Relaxed crystal structures

WSi12P6 (R-3), relaxed in r2SCAN:
{"group": "R-3", "cell": {"a": 6.321, "c": 32.409}, "sites": [["W", "3a", 0, 0, 0], ["P", "18f", 0.3076, 0, 0.0506], ["Si", "18f", 0.3413, 0.3406, 0.0797], ["Si", "18f", 0.3389, 0.3367, 0.1531]]}

WB6C6N6 (R-3), relaxed in r2SCAN:
{"group": "R-3", "cell": {"a": 4.343, "c": 32.359}, "sites": [["W", "3a", 0, 0, 0], ["N", "18f", 0.3282, 0, 0.057], ["B", "18f", 0.337, 0.337, 0.0554], ["C", "18f", 0.3333, 0.3334, 0.1667]]}

MgB2C2N2 (P-3m1), relaxed in r2SCAN:
{"group": "P-3m1", "cell": {"a": 2.607, "c": 7.942}, "sites": [["Mg", "1a", 0, 0, 0], ["N", "2d", "1/3", "2/3", 0.186], ["B", "2d", "2/3", "1/3", 0.2643], ["C", "2d", "2/3", "1/3", 0.4672]]}
